Relaxed structures from a DFT study of interstitial Mn in SiGe (F-43m)

They can include metastable forms and reference structures, such as a clean host or a free molecule. Learned potentials proposed many of the starting structures, and made any amorphous part.

A periodic cell (Ge128MnSi128, net moment 3 μB), relaxed in r2SCAN:
257
Lattice="-11.0934 11.0934 11.0934 11.0934 -11.0934 11.0934 11.0934 11.0934 -11.0934" pbc="T T T"
Ge 8.32 8.319 -8.313
Ge 11.092 11.089 -8.322
Si 9.707 6.932 -6.929
Si 6.942 9.698 -6.918
Si 12.479 9.704 -6.934
Si 9.709 12.471 -6.93
Ge 8.32 5.545 -5.544
Ge 13.867 5.547 -5.546
Ge 5.549 8.316 -5.538
Ge 11.094 8.319 -5.544
Ge 8.324 11.09 -5.538
Ge 5.543 13.873 -5.539
Si 4.16 4.16 -4.16
Si 9.707 4.158 -4.158
Si 15.262 4.163 -4.163
Si 6.934 6.929 -4.153
Si 12.481 6.932 -4.157
Si 4.16 9.708 -4.159
Si 9.71 9.705 -4.153
Si 6.932 12.48 -4.159
Si 4.159 15.258 -4.153
Ge 2.774 2.773 -2.775
Ge 8.319 2.773 -2.772
Ge 5.546 5.544 -2.77
Ge 11.097 5.542 -2.771
Ge 2.773 8.322 -2.773
Ge 8.323 8.316 -2.77
Ge 5.548 11.091 -2.772
Ge 2.776 13.863 -2.771
Ge 8.318 13.866 -2.773
Si 4.159 1.388 -1.386
Si 9.705 1.386 -1.385
Si 15.229 1.41 -1.358
Si 20.792 1.389 -1.391
Si 6.932 4.159 -1.384
Si 12.484 4.155 -1.382
Si 4.158 6.933 -1.386
Si 9.709 6.93 -1.383
Si 1.387 9.709 -1.386
Si 6.935 9.704 -1.385
Si 4.162 12.477 -1.385
Si 1.393 15.247 -1.384
Si 6.93 15.252 -1.386
Ge 2.773 0 0.001
Ge 13.793 0.005 0.006
Ge 5.545 2.773 0.001
Ge 11.086 2.779 0.003
Ge 16.634 2.846 0.006
Ge 2.771 5.546 -0.001
Ge 8.315 5.55 0.002
Ge 13.86 5.554 0.003
Ge 0.002 8.323 0.001
Ge 5.544 8.321 0.001
Ge 11.089 8.324 0.002
Ge 2.773 11.095 0.001
Ge 8.318 11.095 0.001
Ge 0 13.866 0.002
Ge 5.545 13.866 0.001
Ge 2.773 16.639 0.002
Ge 0 19.415 0.004
Si 4.159 -1.386 1.388
Si 9.705 -1.386 1.387
Si 15.229 -1.358 1.411
Si 20.792 -1.391 1.389
Si 1.384 1.386 1.386
Si 6.931 1.384 1.384
Si 12.462 1.403 1.404
Si 17.997 1.411 1.411
Si 4.158 4.16 1.387
Si 9.699 4.165 1.387
Si 15.236 4.178 1.404
Si 1.386 6.933 1.386
Si 6.929 6.936 1.388
Si 12.475 6.94 1.387
Si -1.387 9.707 1.388
Si 4.158 9.707 1.387
Si 9.703 9.71 1.388
Si 1.386 12.48 1.389
Si 6.932 12.481 1.387
Si -1.386 15.253 1.389
Si 4.16 15.253 1.389
Si 1.386 18.025 1.389
Ge 2.774 -2.775 2.774
Ge 8.319 -2.772 2.773
Ge 5.545 0.001 2.773
Ge 11.086 0.003 2.779
Ge 16.634 0.006 2.847
Ge -2.76 2.773 2.773
Ge 2.771 2.773 2.773
Ge 8.318 2.769 2.77
Ge 13.857 2.782 2.782
Ge -0.001 5.547 2.772
Ge 5.544 5.546 2.773
Ge 11.09 5.549 2.772
Ge 2.773 8.318 2.772
Ge 8.317 8.322 2.774
Ge 0 11.092 2.775
Ge 5.546 11.094 2.774
Ge -2.772 13.866 2.774
Ge 2.773 13.866 2.776
Ge 0 16.64 2.776
Si 4.16 -4.16 4.161
Si 9.707 -4.158 4.159
Si 15.262 -4.163 4.163
Si 6.932 -1.384 4.159
Si 12.484 -1.382 4.155
Si 4.158 1.386 4.16
Si 9.699 1.387 4.165
Si 15.236 1.403 4.178
Si 1.384 4.159 4.16
Si 6.931 4.153 4.154
Si 12.473 4.166 4.166
Si 18.021 4.155 4.155
Si -1.39 6.932 4.159
Si 4.158 6.932 4.16
Si 9.705 6.935 4.158
Si 1.387 9.704 4.16
Si 6.931 9.708 4.162
Si -1.387 12.479 4.16
Si 4.16 12.479 4.162
Si -4.158 15.253 4.159
Si 1.387 15.253 4.162
Ge 8.32 -5.544 5.545
Ge 13.867 -5.546 5.547
Ge 5.546 -2.77 5.545
Ge 11.097 -2.771 5.543
Ge 2.771 -0.001 5.546
Ge -0.001 2.772 5.547
Ge 5.544 2.773 5.546
Ge 11.09 2.772 5.55
Ge -2.776 5.543 5.543
Ge 2.77 5.546 5.546
Ge 8.321 5.536 5.536
Ge 13.867 5.549 5.55
Ge -0.003 8.319 5.545
Ge 5.543 8.321 5.546
Ge 11.103 8.319 5.536
Ge -2.777 11.094 5.545
Ge 2.775 11.089 5.547
Ge 8.318 11.097 5.546
Ge -5.546 13.868 5.546
Ge -0.001 13.866 5.547
Ge 5.55 13.864 5.547
Ge 8.315 0.001 5.55
Ge 13.86 0.003 5.554
Ge -5.549 8.324 5.55
Si 9.707 -6.929 6.932
Si 6.934 -4.154 6.929
Si 12.481 -4.158 6.933
Si 4.158 -1.386 6.934
Si 9.709 -1.384 6.931
Si 1.386 1.386 6.933
Si 6.929 1.388 6.936
Si 12.475 1.387 6.94
Si -1.39 4.158 6.933
Si 4.158 4.16 6.932
Si 9.705 4.158 6.935
Si -4.164 6.93 6.931
Si 1.382 6.932 6.932
Si 6.926 6.915 6.915
Si 12.481 6.935 6.935
Si -6.935 9.71 6.936
Si -1.394 9.705 6.929
Si 4.157 9.702 6.941
Si 9.724 9.714 6.915
Si -4.161 12.481 6.934
Si 1.383 12.471 6.93
Si 6.937 12.482 6.941
Ge 8.32 -8.313 8.319
Ge 5.549 -5.539 8.316
Ge 11.094 -5.544 8.32
Ge 2.773 -2.773 8.322
Ge 8.323 -2.77 8.317
Ge 0.002 0 8.324
Ge 5.544 0 8.322
Ge 11.089 0.001 8.325
Ge 2.773 2.772 8.319
Ge 8.317 2.774 8.323
Ge -0.003 5.545 8.32
Ge 5.543 5.546 8.322
Ge 11.103 5.536 8.319
Ge -5.549 5.55 8.325
Ge -8.321 8.322 8.323
Ge -2.777 8.316 8.317
Ge 2.766 8.319 8.319
Ge 8.373 8.266 8.267
Ge -5.548 11.095 8.322
Ge -0.009 11.09 8.316
Ge 5.565 11.074 8.32
Ge 2.773 13.866 8.307
Si 7.003 9.636 9.636
Si 6.942 -6.918 9.698
Si 12.479 -6.934 9.704
Si 4.16 -4.159 9.708
Si 9.71 -4.153 9.705
Si 1.387 -1.386 9.709
Si 6.935 -1.386 9.705
Si -1.387 1.388 9.707
Si 4.158 1.387 9.708
Si 9.703 1.388 9.71
Si 1.387 4.16 9.704
Si 6.931 4.162 9.709
Si -6.935 6.936 9.71
Si -1.394 6.929 9.705
Si 4.157 6.941 9.702
Si 9.724 6.915 9.714
Si -9.709 9.708 9.709
Si -4.162 9.704 9.705
Si 1.371 9.698 9.698
Ge 11.092 -8.323 11.089
Ge 8.324 -5.539 11.09
Ge 5.548 -2.772 11.091
Ge 2.773 0.001 11.095
Ge 8.318 0 11.096
Ge 0 2.775 11.093
Ge 5.546 2.773 11.094
Ge -2.777 5.544 11.094
Ge 2.775 5.547 11.089
Ge 8.318 5.546 11.097
Ge -5.548 8.321 11.096
Ge -0.009 8.316 11.09
Ge 5.565 8.32 11.074
Ge -2.775 11.091 11.091
Mn 5.562 11.077 11.078
Ge 8.32 11.074 11.075
Si 9.709 -6.93 12.471
Si 6.932 -4.159 12.48
Si 4.162 -1.385 12.477
Si 1.386 1.388 12.48
Si 6.932 1.387 12.481
Si -1.387 4.16 12.479
Si 4.16 4.162 12.479
Si -4.161 6.933 12.481
Si 1.383 6.93 12.471
Si 6.937 6.941 12.483
Ge 5.543 -5.54 13.873
Ge 2.777 -2.772 13.863
Ge 8.318 -2.773 13.867
Ge 0 0.002 13.867
Ge 5.545 0.001 13.867
Ge -2.772 2.773 13.866
Ge 2.773 2.776 13.866
Ge -5.546 5.546 13.869
Ge -0.001 5.547 13.866
Ge 5.55 5.547 13.864
Ge 2.773 8.306 13.867
Si 1.393 -1.384 15.247
Si 4.159 -4.153 15.258
Si 6.93 -1.386 15.253
Si -1.386 1.388 15.253
Si 4.16 1.388 15.253
Si -4.158 4.159 15.254
Si 1.387 4.162 15.253
Ge 2.773 0.002 16.64
Ge 0 2.776 16.64
Si 1.386 1.388 18.026
Ge 0 0.003 19.415
